Relaxed crystal structures

Tl6Te3S (C2/m), relaxed in r2SCAN+rVV10:
{"group": "C2/m", "cell": {"a": 14.64, "b": 6.932, "c": 6.624, "beta": 105.86}, "sites": [["Tl", "4i", 0.3785, 0, 0.7661], ["Tl", "8j", 0.1452, 0.2522, 0.7732], ["Te", "2a", 0, 0, 0], ["Te", "4i", 0.168, 0, 0.381], ["S", "2d", 0, 0.5, 0.5]]}

Ag2SbSe3 (C2/m), relaxed in r2SCAN+rVV10:
{"group": "C2/m", "cell": {"a": 7.469, "b": 12.661, "c": 7.828, "beta": 115.02}, "sites": [["Ag", "8j", 0.1662, 0.1663, 0.2124], ["Sb", "4i", 0.2141, 0, 0.6441], ["Se", "4i", 0.4076, 0, 0.3277], ["Se", "8j", 0.2031, 0.1512, 0.85]]}
